Relaxed structures from a DFT study of an adlayer of CH3O on Si-terminated MnP-type RhSi(011) (axes b < a < c)

They can include metastable forms and reference structures, such as a clean host or a free molecule. Learned potentials proposed many of the starting structures, and made any amorphous part.

A slab (C10H30O10Rh48Si48), relaxed in rev-vdW-DF2 with the first 48 atoms held:
146
Lattice="13.2151 0 0 -5.5688 11.9845 0 0 0 25" pbc="T T F"
Si 12.645 1.027 6
Si 5.431 1.414 6
Si 7.949 4.023 6
Si 0.735 4.41 6
Si 3.253 7.019 6
Si 9.255 7.406 6
Si -1.443 10.016 6
Si 4.559 10.403 6
Rh 10.353 0.718 6.726
Rh 1.421 2.201 6.726
Rh 5.657 3.714 6.726
Rh 9.94 5.197 6.726
Rh 0.961 6.71 6.726
Rh 5.244 8.194 6.726
Rh -3.735 9.707 6.726
Rh 0.548 11.19 6.726
Rh 3.475 0.243 6.992
Rh 7.711 1.756 6.992
Rh -1.221 3.239 6.992
Rh 3.015 4.752 6.992
Rh 7.298 6.235 6.992
Rh -1.681 7.748 6.992
Rh 2.602 9.231 6.992
Rh 6.838 10.744 6.992
Si 3.701 2.543 7.718
Si 9.702 2.93 7.718
Si -0.995 5.539 7.718
Si 5.006 5.926 7.718
Si 7.524 8.535 7.718
Si 0.31 8.922 7.718
Si 2.828 11.531 7.718
Si -4.386 11.918 7.718
Si 0.161 2.173 8.795
Si 6.162 2.559 8.795
Si 8.68 5.169 8.795
Si 1.466 5.556 8.795
Si 3.984 8.165 8.795
Si -3.23 8.552 8.795
Si -0.712 11.161 8.795
Si 5.289 11.548 8.795
Rh 6.848 0.35 9.521
Rh 11.084 1.863 9.521
Rh 2.152 3.346 9.521
Rh 6.388 4.859 9.521
Rh -2.544 6.343 9.521
Rh 1.692 7.856 9.521
Rh 5.975 9.339 9.521
Rh -3.004 10.852 9.521
Rh 4.232 1.387 9.718
Rh 8.424 2.924 9.708
Rh -0.444 4.408 9.729
Rh 3.731 5.917 9.707
Rh 8.06 7.379 9.707
Rh -0.964 8.926 9.725
Rh 7.557 11.917 9.712
Rh 3.354 10.367 9.755
Si 10.461 4.07 10.437
Si 5.775 7.065 10.446
Si 9.105 0.719 10.466
Si 1.942 1.069 10.475
Si 4.423 3.702 10.471
Si -0.276 6.734 10.474
Si 8.238 9.708 10.46
Si 1.074 10.076 10.485
Si 2.246 6.755 11.634
Si 5.622 0.374 11.699
Si 11.649 0.784 11.713
Si 0.955 3.369 11.707
Si 6.929 3.782 11.726
Si 9.439 6.399 11.701
Si 4.766 9.397 11.698
Si -2.423 9.789 11.685
Rh 3.279 0.159 12.216
Rh 7.701 1.547 12.196
Rh -1.4 3.136 12.153
Rh 3.009 4.547 12.189
Rh 7.114 6.145 12.189
Rh -1.759 7.474 12.18
Rh 2.449 9.095 12.224
Rh 6.831 10.543 12.184
Rh 0.683 1.114 12.427
Rh 4.976 2.576 12.429
Rh 9.205 4.111 12.388
Rh 0.299 5.572 12.422
Rh 4.511 7.109 12.369
Rh 8.809 8.603 12.406
Rh -0.117 10.161 12.418
Rh 4.117 11.586 12.418
Si 9.9 1.932 13.26
Si 2.697 2.291 13.299
Si 5.186 4.93 13.258
Si -1.99 5.211 13.254
Si 6.546 8.285 13.259
Si -4.197 10.909 13.278
Si 1.861 11.329 13.284
O -0.665 8.255 14.068
Si 0.606 7.091 14.157
O 1.915 8.193 14.209
O 10.106 1.796 14.913
O 2.358 2.429 14.922
O 5.239 4.836 14.916
O -2.132 5.518 14.885
H 3.766 7.51 14.925
O 6.316 8.324 14.907
O -4.099 10.678 14.928
O 1.688 11.304 14.942
H -2.205 9.298 14.951
C 2.946 8.188 15.221
H 5.666 10.304 15.18
H 6.314 1.158 15.306
H -1.29 2.788 15.257
H 0.842 4.476 15.344
H 9.133 6.148 15.287
C -1.299 8.772 15.267
H 3.321 9.215 15.302
H 11.989 1.002 15.357
H 7.151 4.194 15.451
H -2.433 11.815 15.499
C 11.369 1.89 15.577
H 9.457 4.408 15.589
C 9.883 5.424 15.649
C 6.395 4.943 15.743
H 6.831 5.952 15.674
O 0.598 6.534 15.703
C 6.169 9.486 15.727
C 7.063 0.481 15.756
H 4.225 2.182 15.848
H -0.601 9.463 15.766
H 8.009 1.032 15.873
H -1.555 7.936 15.932
C -3.397 11.454 15.896
C 3.26 2.696 15.994
H 3.457 3.774 16.076
H 7.156 9.843 16.054
H 1.569 0.34 16.196
C 0.652 5.186 16.165
H 2.515 7.861 16.176
H -0.303 4.928 16.644
H 5.562 9.206 16.601
H 6.702 0.142 16.738
H 11.176 1.941 16.659
H 10.132 5.652 16.696
H 6.082 4.752 16.781
H -3.214 10.813 16.773
H 2.796 2.329 16.922
H 1.467 5.106 16.901

A slab (C10H30O10Rh48Si48), relaxed in rev-vdW-DF2 with the first 48 atoms held:
146
Lattice="13.2151 0 0 -5.5688 11.9845 0 0 0 25" pbc="T T F"
Si 12.645 1.027 6
Si 5.431 1.414 6
Si 7.949 4.023 6
Si 0.735 4.41 6
Si 3.253 7.019 6
Si 9.255 7.406 6
Si -1.443 10.016 6
Si 4.559 10.403 6
Rh 10.353 0.718 6.726
Rh 1.421 2.201 6.726
Rh 5.657 3.714 6.726
Rh 9.94 5.197 6.726
Rh 0.961 6.71 6.726
Rh 5.244 8.194 6.726
Rh -3.735 9.707 6.726
Rh 0.548 11.19 6.726
Rh 3.475 0.243 6.992
Rh 7.711 1.756 6.992
Rh -1.221 3.239 6.992
Rh 3.015 4.752 6.992
Rh 7.298 6.235 6.992
Rh -1.681 7.748 6.992
Rh 2.602 9.231 6.992
Rh 6.838 10.744 6.992
Si 3.701 2.543 7.718
Si 9.702 2.93 7.718
Si -0.995 5.539 7.718
Si 5.006 5.926 7.718
Si 7.524 8.535 7.718
Si 0.31 8.922 7.718
Si 2.828 11.531 7.718
Si -4.386 11.918 7.718
Si 0.161 2.173 8.795
Si 6.162 2.559 8.795
Si 8.68 5.169 8.795
Si 1.466 5.556 8.795
Si 3.984 8.165 8.795
Si -3.23 8.552 8.795
Si -0.712 11.161 8.795
Si 5.289 11.548 8.795
Rh 6.848 0.35 9.521
Rh 11.084 1.863 9.521
Rh 2.152 3.346 9.521
Rh 6.388 4.859 9.521
Rh -2.544 6.343 9.521
Rh 1.692 7.856 9.521
Rh 5.975 9.339 9.521
Rh -3.004 10.852 9.521
Rh 4.232 1.385 9.715
Rh 8.424 2.924 9.707
Rh -0.442 4.413 9.738
Rh 3.73 5.919 9.704
Rh 8.058 7.378 9.71
Rh -0.964 8.923 9.724
Rh 7.556 11.916 9.713
Rh 3.355 10.368 9.754
Si 10.464 4.069 10.438
Si 5.774 7.064 10.45
Si 9.107 0.719 10.464
Si 1.939 1.073 10.475
Si 4.424 3.705 10.458
Si -0.271 6.73 10.493
Si 8.236 9.708 10.461
Si 1.075 10.075 10.478
Si 2.238 6.75 11.641
Si 5.621 0.367 11.691
Si 11.647 0.785 11.716
Si 0.947 3.376 11.712
Si 6.931 3.784 11.721
Si 9.432 6.403 11.696
Si 4.761 9.393 11.699
Si -2.429 9.79 11.68
Rh 3.274 0.161 12.211
Rh 7.701 1.547 12.19
Rh -1.405 3.139 12.166
Rh 3.008 4.542 12.173
Rh 7.109 6.143 12.197
Rh -1.766 7.483 12.178
Rh 2.444 9.089 12.218
Rh 6.823 10.541 12.186
Rh 0.675 1.114 12.426
Rh 4.985 2.573 12.405
Rh 9.202 4.112 12.384
Rh 4.508 7.104 12.372
Rh 8.804 8.607 12.409
Rh -0.119 10.157 12.406
Rh 4.114 11.585 12.418
Rh 0.292 5.578 12.468
Si -2.005 5.227 13.25
Si 9.891 1.933 13.26
Si 2.724 2.294 13.273
Si 5.172 4.917 13.263
Si 6.541 8.283 13.264
Si -4.203 10.915 13.283
Si 1.855 11.329 13.278
O -0.676 8.28 14.064
Si 0.589 7.111 14.208
O 1.921 8.188 14.208
O 10.07 1.804 14.918
O 2.522 2.391 14.918
O 5.189 4.769 14.919
O -2.193 5.575 14.873
O 6.323 8.316 14.914
H -2.044 9.576 14.889
O -4.114 10.692 14.933
O 1.666 11.313 14.933
H 3.752 7.497 14.964
H 1.217 3.999 15.16
H 9.054 6.171 15.234
C 2.966 8.233 15.205
C -1.287 8.867 15.238
H 3.385 9.246 15.185
H 5.891 10.354 15.181
H 11.869 2.818 15.286
H 5.992 0.967 15.351
H 11.949 1.036 15.415
H 9.387 4.427 15.5
C 11.314 1.919 15.608
C 2.108 3.554 15.632
H 7.074 4.161 15.568
C 9.8 5.445 15.599
H -2.517 11.907 15.554
C 6.915 0.483 15.718
H 7.74 1.213 15.691
H 2.912 4.308 15.655
H 6.749 5.929 15.682
C 6.309 4.925 15.787
O 0.685 6.668 15.785
H -1.771 8.079 15.834
H -0.515 9.388 15.826
C 6.222 9.468 15.752
C -3.467 11.49 15.923
H 1.455 0.346 16.22
H 2.537 8.016 16.192
H 7.2 9.69 16.202
H -0.418 4.981 16.34
H 5.487 9.25 16.543
H 11.097 1.983 16.684
H 1.86 3.244 16.659
H 10.015 5.646 16.66
H 6.759 0.145 16.753
H 5.952 4.789 16.819
C 0.019 5.894 16.764
H -3.276 10.848 16.797
H -0.789 6.481 17.229
H 0.755 5.628 17.538

A slab (C10H30O10Rh48Si48), relaxed in rev-vdW-DF2 with the first 48 atoms held:
146
Lattice="13.2151 0 0 -5.5688 11.9845 0 0 0 25" pbc="T T F"
Si 12.645 1.027 6
Si 5.431 1.414 6
Si 7.949 4.023 6
Si 0.735 4.41 6
Si 3.253 7.019 6
Si 9.255 7.406 6
Si -1.443 10.016 6
Si 4.559 10.403 6
Rh 10.353 0.718 6.726
Rh 1.421 2.201 6.726
Rh 5.657 3.714 6.726
Rh 9.94 5.197 6.726
Rh 0.961 6.71 6.726
Rh 5.244 8.194 6.726
Rh -3.735 9.707 6.726
Rh 0.548 11.19 6.726
Rh 3.475 0.243 6.992
Rh 7.711 1.756 6.992
Rh -1.221 3.239 6.992
Rh 3.015 4.752 6.992
Rh 7.298 6.235 6.992
Rh -1.681 7.748 6.992
Rh 2.602 9.231 6.992
Rh 6.838 10.744 6.992
Si 3.701 2.543 7.718
Si 9.702 2.93 7.718
Si -0.995 5.539 7.718
Si 5.006 5.926 7.718
Si 7.524 8.535 7.718
Si 0.31 8.922 7.718
Si 2.828 11.531 7.718
Si -4.386 11.918 7.718
Si 0.161 2.173 8.795
Si 6.162 2.559 8.795
Si 8.68 5.169 8.795
Si 1.466 5.556 8.795
Si 3.984 8.165 8.795
Si -3.23 8.552 8.795
Si -0.712 11.161 8.795
Si 5.289 11.548 8.795
Rh 6.848 0.35 9.521
Rh 11.084 1.863 9.521
Rh 2.152 3.346 9.521
Rh 6.388 4.859 9.521
Rh -2.544 6.343 9.521
Rh 1.692 7.856 9.521
Rh 5.975 9.339 9.521
Rh -3.004 10.852 9.521
Rh 4.244 1.394 9.733
Rh 8.43 2.925 9.714
Rh -0.467 4.382 9.706
Rh 3.729 5.91 9.741
Rh 8.057 7.375 9.702
Rh -0.962 8.919 9.708
Rh 3.363 10.377 9.717
Rh 7.584 11.956 9.768
Si 5.761 7.062 10.45
Si 8.244 9.696 10.442
Si 9.103 0.713 10.47
Si 1.962 1.105 10.509
Si 4.434 3.713 10.502
Si 10.444 4.08 10.459
Si -0.277 6.706 10.47
Si 1.072 10.06 10.464
Si 0.92 3.406 11.641
Si 5.634 0.436 11.69
Si 11.606 0.787 11.688
Si 6.93 3.772 11.685
Si 9.471 6.399 11.72
Si 2.241 6.763 11.725
Si 4.749 9.392 11.714
Si -2.433 9.796 11.713
Rh 3.256 0.092 12.204
Rh 7.723 1.549 12.209
Rh -1.426 3.161 12.172
Rh 7.124 6.147 12.162
Rh -1.681 7.559 12.188
Rh 2.421 9.129 12.194
Rh 6.812 10.517 12.158
Rh 2.957 4.492 12.268
Rh 0.59 1.111 12.415
Rh 9.19 4.118 12.417
Rh 0.279 5.585 12.427
Rh 4.506 7.108 12.406
Rh 8.815 8.599 12.404
Rh -0.168 10.122 12.411
Rh 4.118 11.583 12.428
Rh 5.047 2.691 12.46
Si 9.877 1.933 13.291
Si 5.218 4.983 13.297
Si -1.988 5.306 13.26
Si 0.493 7.928 13.281
Si 6.546 8.27 13.264
Si -4.263 10.897 13.275
Si 1.83 11.282 13.27
O 3.708 1.657 14.089
Si 2.648 3.025 14.087
O 1.203 2.091 14.265
O 10.149 1.735 14.922
O 5.484 5.074 14.933
O -2.136 5.327 14.916
O 0.542 7.743 14.933
O 6.484 8.507 14.907
O -4.036 10.983 14.919
O 1.54 11.282 14.91
H 4.755 0.152 15.036
H -0.426 3.146 15.049
H 6.522 3.276 15.201
H 2.629 5.657 15.179
C 4.06 0.956 15.311
H -0.4 1.374 15.343
C 0.214 2.284 15.296
H 9.679 6.804 15.39
H 2.389 8.637 15.36
H -2.696 9.467 15.448
H 7.478 1.26 15.526
H 4.766 7.486 15.532
H 9.25 3.493 15.64
O 2.852 3.619 15.619
H -1.812 7.257 15.64
H 4.666 9.284 15.558
C -2.545 6.439 15.711
C 5.324 8.415 15.732
H 8.781 9.102 15.736
H 3.147 0.533 15.751
C 6.143 4.139 15.776
C -3.665 9.89 15.762
C 7.552 0.224 15.894
C 1.466 8.307 15.862
H 4.537 1.658 16.009
C 9.907 2.673 15.968
C 2.521 4.949 16.017
H 8.6 0.024 16.167
H 0.727 2.447 16.255
H 10.856 3.115 16.307
H 6.992 4.64 16.268
H 1.479 4.992 16.379
H 1.009 9.177 16.357
H 5.438 3.779 16.542
H 1.707 7.542 16.616
H 6.911 0.106 16.782
H 9.435 2.14 16.808
H 3.203 5.245 16.828
H -2.609 6.096 16.755
H 5.656 8.419 16.78
H -3.575 10.277 16.788

A slab (C12H36O12Rh48Si48), relaxed in rev-vdW-DF2 with the first 48 atoms held:
156
Lattice="13.2151 0 0 -5.5688 11.9845 0 0 0 25" pbc="T T F"
Si 12.645 1.027 6
Si 5.431 1.414 6
Si 7.949 4.023 6
Si 0.735 4.41 6
Si 3.253 7.019 6
Si 9.255 7.406 6
Si -1.443 10.016 6
Si 4.559 10.403 6
Rh 10.353 0.718 6.726
Rh 1.421 2.201 6.726
Rh 5.657 3.714 6.726
Rh 9.94 5.197 6.726
Rh 0.961 6.71 6.726
Rh 5.244 8.194 6.726
Rh -3.735 9.707 6.726
Rh 0.548 11.19 6.726
Rh 3.475 0.243 6.992
Rh 7.711 1.756 6.992
Rh -1.221 3.239 6.992
Rh 3.015 4.752 6.992
Rh 7.298 6.235 6.992
Rh -1.681 7.748 6.992
Rh 2.602 9.231 6.992
Rh 6.838 10.744 6.992
Si 3.701 2.543 7.718
Si 9.702 2.93 7.718
Si -0.995 5.539 7.718
Si 5.006 5.926 7.718
Si 7.524 8.535 7.718
Si 0.31 8.922 7.718
Si 2.828 11.531 7.718
Si -4.386 11.918 7.718
Si 0.161 2.173 8.795
Si 6.162 2.559 8.795
Si 8.68 5.169 8.795
Si 1.466 5.556 8.795
Si 3.984 8.165 8.795
Si -3.23 8.552 8.795
Si -0.712 11.161 8.795
Si 5.289 11.548 8.795
Rh 6.848 0.35 9.521
Rh 11.084 1.863 9.521
Rh 2.152 3.346 9.521
Rh 6.388 4.859 9.521
Rh -2.544 6.343 9.521
Rh 1.692 7.856 9.521
Rh 5.975 9.339 9.521
Rh -3.004 10.852 9.521
Rh 4.238 1.388 9.733
Rh 8.424 2.913 9.714
Rh -0.449 4.411 9.745
Rh 3.721 5.895 9.741
Rh 8.049 7.369 9.697
Rh -0.966 8.91 9.714
Rh 3.352 10.361 9.752
Rh 7.579 11.945 9.769
Si 10.452 4.069 10.442
Si 5.76 7.057 10.434
Si 8.236 9.693 10.439
Si 9.097 0.711 10.466
Si 1.951 1.11 10.496
Si 4.421 3.706 10.495
Si -0.265 6.724 10.508
Si 1.071 10.068 10.46
Si 5.613 0.35 11.644
Si 0.906 3.376 11.65
Si 2.22 6.684 11.646
Si 11.607 0.761 11.685
Si 6.916 3.734 11.663
Si 9.423 6.378 11.679
Si 4.726 9.352 11.691
Si -2.43 9.763 11.661
Rh 3.218 0.051 12.184
Rh 7.699 1.508 12.209
Rh -1.448 3.129 12.181
Rh 7.103 6.119 12.154
Rh -1.789 7.481 12.162
Rh 2.429 9.038 12.194
Rh 6.786 10.484 12.158
Rh 2.954 4.444 12.315
Rh 0.581 1.082 12.404
Rh 5.034 2.622 12.419
Rh 9.17 4.085 12.389
Rh 4.494 7.051 12.377
Rh 8.787 8.585 12.399
Rh -0.104 10.143 12.395
Rh 4.109 11.553 12.41
Rh 0.251 5.566 12.504
Si 6.515 8.252 13.249
Si 9.867 1.901 13.274
Si 5.231 4.908 13.272
Si -2.052 5.252 13.254
Si -4.276 10.863 13.258
Si 1.847 11.29 13.281
O 3.722 1.458 13.99
Si 2.727 2.895 14.086
O -0.7 8.366 14.056
Si 0.513 7.144 14.209
O 1.882 8.184 14.197
O 1.249 2.016 14.264
H 3.706 7.365 14.793
H -0.688 11.962 14.831
O 10.116 1.621 14.9
O 5.582 4.912 14.904
O -2.329 5.652 14.866
O 6.35 8.541 14.884
H -1.98 9.756 14.886
O -3.995 11.003 14.898
O 1.677 11.147 14.938
H 6.877 3.27 14.99
H 9.312 7.013 15.012
H -0.386 3.011 15.077
H 8.831 5.295 15.055
C 2.978 8.132 15.125
H 3.468 9.114 15.123
C 4.178 0.748 15.172
C -1.251 9.012 15.23
C 0.289 2.172 15.314
H -0.301 1.247 15.372
C 9.609 6.011 15.377
H 7.497 1.14 15.575
C 6.275 3.923 15.648
H 2.584 5.333 15.604
H 3.311 0.285 15.661
O 3.062 3.297 15.66
H 10.665 3.482 15.696
H 4.677 1.45 15.85
O 0.553 6.786 15.822
H 7.026 6.801 15.831
H -0.439 9.507 15.784
C 7.578 0.107 15.95
H -1.749 8.266 15.865
H 8.823 9.229 15.928
C 10.162 2.545 15.978
C 6.365 7.664 16
C -4.595 10.312 15.986
H 7.529 10.458 15.995
H 2.601 7.885 16.128
H 5.559 3.3 16.209
H 5.357 7.275 16.214
H 0.814 2.35 16.265
H 9.141 2.784 16.327
C 2.918 4.554 16.303
H -0.279 4.932 16.307
H 3.04 11.928 16.3
H 6.945 4.426 16.366
H 9.666 6.023 16.479
H 3.883 4.861 16.733
C -0.133 5.94 16.722
H 10.71 2.074 16.809
H 1.31 11.953 16.789
H 6.72 8.234 16.873
H -4.158 10.711 16.915
H -1.122 6.352 16.974
H 2.179 4.456 17.113
H 0.468 5.873 17.641

A slab (C12H36O12Rh48Si48), relaxed in rev-vdW-DF2 with the first 48 atoms held:
156
Lattice="13.2151 0 0 -5.5688 11.9845 0 0 0 25" pbc="T T F"
Si 12.645 1.027 6
Si 5.431 1.414 6
Si 7.949 4.023 6
Si 0.735 4.41 6
Si 3.253 7.019 6
Si 9.255 7.406 6
Si -1.443 10.016 6
Si 4.559 10.403 6
Rh 10.353 0.718 6.726
Rh 1.421 2.201 6.726
Rh 5.657 3.714 6.726
Rh 9.94 5.197 6.726
Rh 0.961 6.71 6.726
Rh 5.244 8.194 6.726
Rh -3.735 9.707 6.726
Rh 0.548 11.19 6.726
Rh 3.475 0.243 6.992
Rh 7.711 1.756 6.992
Rh -1.221 3.239 6.992
Rh 3.015 4.752 6.992
Rh 7.298 6.235 6.992
Rh -1.681 7.748 6.992
Rh 2.602 9.231 6.992
Rh 6.838 10.744 6.992
Si 3.701 2.543 7.718
Si 9.702 2.93 7.718
Si -0.995 5.539 7.718
Si 5.006 5.926 7.718
Si 7.524 8.535 7.718
Si 0.31 8.922 7.718
Si 2.828 11.531 7.718
Si -4.386 11.918 7.718
Si 0.161 2.173 8.795
Si 6.162 2.559 8.795
Si 8.68 5.169 8.795
Si 1.466 5.556 8.795
Si 3.984 8.165 8.795
Si -3.23 8.552 8.795
Si -0.712 11.161 8.795
Si 5.289 11.548 8.795
Rh 6.848 0.35 9.521
Rh 11.084 1.863 9.521
Rh 2.152 3.346 9.521
Rh 6.388 4.859 9.521
Rh -2.544 6.343 9.521
Rh 1.692 7.856 9.521
Rh 5.975 9.339 9.521
Rh -3.004 10.852 9.521
Rh 4.237 1.387 9.731
Rh 8.422 2.913 9.704
Rh -0.448 4.412 9.741
Rh 3.721 5.897 9.743
Rh 8.049 7.369 9.699
Rh -0.963 8.912 9.723
Rh 3.348 10.359 9.756
Rh 7.579 11.944 9.769
Si 10.451 4.072 10.427
Si 5.761 7.058 10.438
Si 8.237 9.693 10.439
Si 9.101 0.708 10.458
Si 1.95 1.109 10.495
Si 4.417 3.708 10.494
Si -0.263 6.724 10.508
Si 1.066 10.066 10.481
Si 5.614 0.363 11.642
Si 0.915 3.38 11.645
Si 2.22 6.688 11.649
Si 11.608 0.757 11.681
Si 6.91 3.74 11.658
Si 9.426 6.382 11.687
Si 4.721 9.355 11.693
Si -2.418 9.755 11.665
Rh 3.215 0.047 12.18
Rh 7.706 1.521 12.184
Rh -1.442 3.123 12.15
Rh 7.107 6.123 12.161
Rh -1.781 7.468 12.169
Rh 2.425 9.044 12.212
Rh 6.785 10.487 12.158
Rh 2.957 4.448 12.322
Rh 0.579 1.089 12.405
Rh 5.029 2.623 12.415
Rh 9.173 4.084 12.366
Rh 4.495 7.049 12.382
Rh 8.788 8.589 12.4
Rh -0.092 10.172 12.44
Rh 4.109 11.561 12.412
Rh 0.248 5.562 12.506
Si 6.512 8.26 13.249
Si 9.866 1.912 13.264
Si 5.243 4.902 13.279
Si -2.055 5.209 13.26
Si -4.273 10.869 13.254
Si 1.846 11.337 13.3
O 3.7 1.449 13.981
Si 2.724 2.9 14.09
O -0.738 8.344 14.098
Si 0.484 7.119 14.225
O 1.856 8.171 14.225
O 1.213 2.089 14.254
H 3.644 7.191 14.702
H -0.83 11.855 14.777
O 10.185 1.934 14.903
O 5.618 4.887 14.904
O -2.34 5.553 14.873
O 6.297 8.559 14.878
O -4.008 11.008 14.901
H 6.843 3.182 14.988
H 8.786 5.539 14.983
H -2.088 9.646 14.953
O 1.883 11.572 14.954
C 2.994 8.004 15.087
H 3.568 8.94 15.076
C 4.172 0.733 15.15
H -0.55 2.661 15.192
C -1.578 8.714 15.22
H 4.946 11.876 15.265
C 0.345 2.052 15.395
H -2.311 7.915 15.396
H 0.049 1.006 15.56
C 6.288 3.875 15.646
C 9.671 5.23 15.569
H 3.308 0.391 15.737
H 4.822 1.385 15.746
O 3.091 3.276 15.664
H 2.45 5.268 15.688
H 0.861 9.901 15.691
C 10.232 0.821 15.793
H 9.611 4.147 15.759
O 0.531 6.757 15.839
H 8.774 9.159 15.783
H 7.191 6.962 15.896
C 6.36 7.68 15.993
C -4.569 10.239 15.959
C 1.387 10.8 16.036
H 5.43 7.102 16.102
H 2.657 7.757 16.105
H -0.962 8.86 16.12
H 7.568 10.441 16.062
H 5.557 3.299 16.236
H 9.249 0.672 16.264
H 0.885 2.424 16.277
H 6.997 4.361 16.335
C 2.923 4.516 16.334
H -0.278 4.874 16.256
H 9.678 5.775 16.528
H 10.984 1.038 16.569
H 0.701 11.418 16.639
H 3.902 4.899 16.657
C -0.136 5.864 16.713
H 2.229 10.491 16.678
H 6.516 8.293 16.895
H -4.049 10.52 16.889
H -1.124 6.259 16.991
H 2.288 4.355 17.22
H 0.479 5.766 17.62

A slab (C12H36O12Rh48Si48), relaxed in rev-vdW-DF2 with the first 48 atoms held:
156
Lattice="13.2151 0 0 -5.5688 11.9845 0 0 0 25" pbc="T T F"
Si 12.645 1.027 6
Si 5.431 1.414 6
Si 7.949 4.023 6
Si 0.735 4.41 6
Si 3.253 7.019 6
Si 9.255 7.406 6
Si -1.443 10.016 6
Si 4.559 10.403 6
Rh 10.353 0.718 6.726
Rh 1.421 2.201 6.726
Rh 5.657 3.714 6.726
Rh 9.94 5.197 6.726
Rh 0.961 6.71 6.726
Rh 5.244 8.194 6.726
Rh -3.735 9.707 6.726
Rh 0.548 11.19 6.726
Rh 3.475 0.243 6.992
Rh 7.711 1.756 6.992
Rh -1.221 3.239 6.992
Rh 3.015 4.752 6.992
Rh 7.298 6.235 6.992
Rh -1.681 7.748 6.992
Rh 2.602 9.231 6.992
Rh 6.838 10.744 6.992
Si 3.701 2.543 7.718
Si 9.702 2.93 7.718
Si -0.995 5.539 7.718
Si 5.006 5.926 7.718
Si 7.524 8.535 7.718
Si 0.31 8.922 7.718
Si 2.828 11.531 7.718
Si -4.386 11.918 7.718
Si 0.161 2.173 8.795
Si 6.162 2.559 8.795
Si 8.68 5.169 8.795
Si 1.466 5.556 8.795
Si 3.984 8.165 8.795
Si -3.23 8.552 8.795
Si -0.712 11.161 8.795
Si 5.289 11.548 8.795
Rh 6.848 0.35 9.521
Rh 11.084 1.863 9.521
Rh 2.152 3.346 9.521
Rh 6.388 4.859 9.521
Rh -2.544 6.343 9.521
Rh 1.692 7.856 9.521
Rh 5.975 9.339 9.521
Rh -3.004 10.852 9.521
Rh 4.23 1.381 9.727
Rh 8.421 2.918 9.709
Rh 3.725 5.905 9.726
Rh 8.041 7.366 9.708
Rh -0.971 8.9 9.74
Rh 3.352 10.36 9.749
Rh 7.555 11.91 9.709
Rh -0.455 4.41 9.764
Si 9.103 0.716 10.442
Si 8.238 9.695 10.443
Si 1.932 1.089 10.472
Si 4.42 3.708 10.485
Si 10.446 4.082 10.469
Si -0.284 6.734 10.542
Si 5.757 7.055 10.451
Si 1.07 10.065 10.458
Si 5.614 0.341 11.627
Si 0.911 3.409 11.631
Si 9.395 6.376 11.631
Si 2.224 6.696 11.628
Si 11.652 0.77 11.694
Si 6.891 3.736 11.673
Si 4.751 9.359 11.686
Si -2.421 9.701 11.668
Rh 3.224 0.004 12.174
Rh 7.692 1.508 12.181
Rh 11.758 3.053 12.188
Rh 7.085 6.11 12.192
Rh 2.447 9.061 12.194
Rh 6.817 10.53 12.159
Rh 3.001 4.474 12.268
Rh -1.818 7.395 12.259
Rh 0.709 1.146 12.44
Rh 5.013 2.591 12.401
Rh 9.167 4.103 12.417
Rh 4.503 7.064 12.401
Rh 8.781 8.579 12.403
Rh -0.097 10.148 12.397
Rh 4.113 11.555 12.38
Rh 0.326 5.657 12.505
Si 9.821 1.89 13.243
Si 5.187 4.874 13.305
Si 6.505 8.28 13.264
Si -4.259 10.872 13.257
Si 1.85 11.308 13.277
Si 2.362 2.537 13.602
Si -2.435 5.459 13.608
O 3.668 1.373 13.913
O -1.174 4.373 14.096
O -0.596 8.511 14.082
Si 0.582 7.264 14.166
O 1.954 8.282 14.255
H 3.759 7.286 14.618
O 10.099 1.765 14.887
H 9.373 7.814 14.887
O 6.426 8.629 14.898
O -3.931 10.793 14.897
O 1.685 11.181 14.94
H 4.949 0.235 15.038
H 11.97 0.847 15.043
H 7.494 4.312 15.024
O 5.434 4.741 14.962
H -1.968 9.786 14.954
O 10.325 5.96 15.137
H 8.291 6.413 15.133
C 3.102 8.06 15.073
H 3.655 9.008 15.127
C 4.102 0.912 15.209
O 1.893 2.825 15.176
H 5.007 11.736 15.235
C -1.153 9.125 15.268
H -0.324 3.059 15.43
H 2.466 4.823 15.417
C 9.261 6.85 15.423
C 10.948 0.77 15.453
H 6.414 2.974 15.493
C -1.047 3.881 15.46
C 6.549 4.068 15.545
H 7.801 1.129 15.552
H 3.28 0.377 15.703
O 0.47 6.581 15.664
H 4.418 1.775 15.814
H 11.189 3.539 15.813
H 5.775 6.831 15.778
H -0.366 9.711 15.77
H 7.385 10.647 15.761
H -1.551 8.345 15.933
C 7.568 0.135 15.962
C 2.352 3.895 16
C 6.104 7.847 16.042
C -4.82 11.021 15.988
H -0.673 4.7 16.08
H 2.81 7.726 16.078
H 0.708 0.113 16.226
H 10.982 0.928 16.542
H 3.323 3.648 16.459
H 9.267 7.043 16.509
H 2.87 11.762 16.536
H 6.708 0.212 16.648
H 6.625 4.378 16.599
H 5.307 8.355 16.61
H 6.99 7.783 16.695
H 1.605 4.055 16.792
H -4.427 10.477 16.863
C 0.565 7.066 16.994
H 0.819 8.137 17.04
H 1.343 6.496 17.529
H -0.398 6.911 17.508
